Relaxed crystal structures

GePSe (C2), relaxed in r2SCAN+rVV10:
{"group": "C2", "cell": {"a": 13.376, "b": 4.908, "c": 9.965, "beta": 112.95}, "sites": [["Ge", "2a", 0, 0.555, 0], ["Ge", "2b", 0, 0.4767, 0.5], ["Ge", "4c", 0.9749, 0.0171, 0.7371], ["P", "4c", 0.0997, 0.352, 0.8781], ["P", "4c", 0.0994, 0.6824, 0.7265], ["Se", "4c", 0.8595, 0.8423, 0.8441], ["Se", "4c", 0.8591, 0.1906, 0.5097]]}

GePS (C2), relaxed in r2SCAN+rVV10:
{"group": "C2", "cell": {"a": 12.948, "b": 4.833, "c": 9.741, "beta": 114.17}, "sites": [["Ge", "2a", 0, 0.56, 0], ["Ge", "2b", 0, 0.4652, 0.5], ["Ge", "4c", 0.9823, 0.0141, 0.7401], ["P", "4c", 0.1117, 0.3519, 0.8909], ["P", "4c", 0.1114, 0.6775, 0.7301], ["S", "4c", 0.8682, 0.8377, 0.8364], ["S", "4c", 0.8673, 0.1888, 0.5202]]}

AgInP2Se6 (R3), relaxed in r2SCAN+rVV10:
{"group": "R3", "cell": {"a": 6.489, "c": 20.175}, "sites": [["Ag", "3a", 0, 0, 0.168], ["In", "3a", 0, 0, 0.8247], ["P", "3a", 0, 0, 0.4391], ["P", "3a", 0, 0, 0.5514], ["Se", "9b", 0.0218, 0.3348, 0.5823], ["Se", "9b", 0.0013, 0.6773, 0.4074]]}

Zn2AsPSe6 (R3), relaxed in r2SCAN+rVV10:
{"group": "R3", "cell": {"a": 6.337, "c": 20.083}, "sites": [["Zn", "3a", 0, 0, 0.168], ["Zn", "3a", 0, 0, 0.8332], ["P", "3a", 0, 0, 0.4411], ["As", "3a", 0, 0, 0.5569], ["Se", "9b", 0.0018, 0.3554, 0.5842], ["Se", "9b", 0.9988, 0.6622, 0.416]]}

ZnBeP2Se6 (R3), relaxed in r2SCAN+rVV10:
{"group": "R3", "cell": {"a": 6.171, "c": 19.848}, "sites": [["Be", "3a", 0, 0, 0.187], ["Zn", "3a", 0, 0, 0.8528], ["P", "3a", 0, 0, 0.4642], ["P", "3a", 0, 0, 0.5749], ["Se", "9b", 0.9794, 0.3355, 0.6012], ["Se", "9b", 0.9784, 0.643, 0.4383]]}
